Relaxed crystal structures

Hf3(BO3)4 (R32), relaxed in PBE:
{"group": "R32", "cell": {"a": 9.862, "c": 8.441}, "sites": [["Hf", "9d", 0.5417, 0, 0], ["B", "3b", 0, 0, 0.5], ["B", "9e", 0.4574, 0, 0.5], ["O", "9e", 0.8592, 0, 0.5], ["O", "9e", 0.5994, 0, 0.5], ["O", "18f", 0.4542, 0.1298, 0.5518]]}

Hf2O(BO3)2 (Immm), relaxed in PBE:
{"group": "Immm", "cell": {"a": 5.155, "b": 3.329, "c": 16.31}, "sites": [["Hf", "4i", 0, 0, 0.1201], ["B", "4i", 0, 0, 0.3269], ["O", "2a", 0, 0, 0], ["O", "4i", 0, 0, 0.2459], ["O", "8m", 0.2325, 0, 0.3736]]}

Hf4B2O11 (P1), relaxed in PBE:
{"group": "P1", "cell": {"a": 6.096, "b": 4.014, "c": 10.295, "alpha": 95.03, "beta": 69.54, "gamma": 108.65}, "sites": [["Hf", "1a", 0.2544, 0.1617, 0.2478], ["Hf", "1a", 0.7236, 0.7817, 0.7574], ["Hf", "1a", 0.7448, 0.8755, 0.1432], ["Hf", "1a", 0.233, 0.0667, 0.8613], ["B", "1a", 0.7035, 0.8792, 0.4679], ["B", "1a", 0.283, 0.0573, 0.5433], ["O", "1a", 0.8508, 0.955, 0.3276], ["O", "1a", 0.12, 0.0117, 0.6815], ["O", "1a", 0.1366, 0.0698, 0.0726], ["O", "1a", 0.8398, 0.8682, 0.9328], ["O", "1a", 0.6511, 0.334, 0.1632], ["O", "1a", 0.3273, 0.6089, 0.8395], ["O", "1a", 0.3494, 0.7006, 0.2171], ["O", "1a", 0.6276, 0.2409, 0.7887], ["O", "1a", 0.2441, 0.2025, 0.4437], ["O", "1a", 0.7715, 0.7304, 0.5543], ["O", "1a", 0.4842, 0.9502, 0.521]]}

Hf5B2O13 (C2), relaxed in PBE:
{"group": "C2", "cell": {"a": 5.787, "b": 5.633, "c": 17.027, "beta": 98}, "sites": [["Hf", "2a", 0, 0, 0], ["Hf", "4c", 0.3141, 0.251, 0.1573], ["Hf", "4c", 0.0887, 0.4617, 0.315], ["B", "4c", 0.3446, 0.6469, 0.4338], ["O", "4c", 0.2627, 0.2493, 0.03], ["O", "4c", 0.0513, 0.0023, 0.127], ["O", "4c", 0.0864, 0.5106, 0.1886], ["O", "4c", 0.3255, 0.2058, 0.282], ["O", "4c", 0.1237, 0.5676, 0.4296], ["O", "4c", 0.3987, 0.6896, 0.3543], ["O", "2b", 0, 0.1562, 0.5]]}

Hf4B2O11 (C2), relaxed in PBE:
{"group": "C2", "cell": {"a": 11.796, "b": 3.98, "c": 9.657, "beta": 105.3}, "sites": [["Hf", "4c", 0.2593, 0.0004, 0.2487], ["Hf", "4c", 0.953, 0, 0.147], ["B", "4c", 0.5932, 0.3125, 0.4589], ["O", "4c", 0.1091, 0.0166, 0.0699], ["O", "4c", 0.4193, -0.0022, 0.1775], ["O", "4c", 0.7905, 0.0024, 0.2089], ["O", "4c", 0.6062, 0.4213, 0.3263], ["O", "4c", 0.3359, 0.0843, 0.4579], ["O", "2b", 0, 0.9561, 0.5]]}
